Relaxed crystal structures

LaTc2Si2 (I4/mmm), relaxed in r2SCAN:
{"group": "I4/mmm", "cell": {"a": 4.243, "c": 10.249}, "sites": [["La", "2a", 0, 0, 0], ["Tc", "4d", 0, 0.5, 0.25], ["Si", "4e", 0, 0, 0.3643]]}

YTc2Si2 (I4/mmm), relaxed in r2SCAN:
{"group": "I4/mmm", "cell": {"a": 4.101, "c": 10.148}, "sites": [["Y", "2a", 0, 0, 0], ["Tc", "4d", 0, 0.5, 0.25], ["Si", "4e", 0, 0, 0.3771]]}

CaTc2Si2 (I4/mmm), relaxed in PBEsol:
{"group": "I4/mmm", "cell": {"a": 4.035, "c": 10.409}, "sites": [["Ca", "2a", 0, 0, 0], ["Tc", "4d", 0, 0.5, 0.25], ["Si", "4e", 0, 0, 0.38]]}
